Relaxed crystal structures

Li4Ba3Sb4 (Immm), relaxed in r2SCAN:
{"group": "Immm", "cell": {"a": 16.564, "b": 7.687, "c": 5.024}, "sites": [["Ba", "2d", 0.5, 0, 0.5], ["Ba", "4e", 0.1322, 0, 0], ["Li", "8n", 0.324, 0.1936, 0], ["Sb", "4f", 0.2132, 0.5, 0], ["Sb", "4h", 0, 0.1844, 0.5]]}

CsLi2Sb (Pmmn), relaxed in r2SCAN:
{"group": "Pmmn", "origin": 2, "cell": {"a": 4.815, "b": 7.547, "c": 7.053}, "sites": [["Sb", "2a", 0.25, 0.25, 0.1349], ["Li", "4e", 0.25, 0.5647, 0.922], ["Cs", "2b", 0.25, 0.75, 0.4002]]}

Cs3Li3Sb2 (R-3m), relaxed in r2SCAN:
{"group": "R-3m", "cell": {"a": 6.792, "c": 24.073}, "sites": [["Cs", "3b", 0, 0, 0.5], ["Cs", "6c", 0, 0, 0.0974], ["Li", "9e", 0.5, 0, 0], ["Sb", "6c", 0, 0, 0.2571]]}

CsRb2Li3Sb2 (R-3m), relaxed in r2SCAN:
{"group": "R-3m", "cell": {"a": 6.546, "c": 24.107}, "sites": [["Cs", "3b", 0, 0, 0.5], ["Rb", "6c", 0, 0, 0.0997], ["Li", "9e", 0.5, 0, 0], ["Sb", "6c", 0, 0, 0.2543]]}

Cs2KLi3Sb2 (R3m), relaxed in r2SCAN:
{"group": "R3m", "cell": {"a": 6.602, "c": 23.991}, "sites": [["Cs", "3a", 0, 0, 0.5], ["Cs", "3a", 0, 0, 0.0979], ["K", "3a", 0, 0, 0.8985], ["Li", "9b", 0.5002, 0.4998, 0.001], ["Sb", "3a", 0, 0, 0.2559], ["Sb", "3a", 0, 0, 0.7466]]}

Cs3Li3BiSb (R3m), relaxed in r2SCAN:
{"group": "R3m", "cell": {"a": 6.838, "c": 24.278}, "sites": [["Cs", "3a", 0, 0, 0.5], ["Cs", "3a", 0, 0, 0.0964], ["Cs", "3a", 0, 0, 0.9023], ["Li", "9b", 0.4979, 0.5021, -0.0029], ["Sb", "3a", 0, 0, 0.2543], ["Bi", "3a", 0, 0, 0.7417]]}
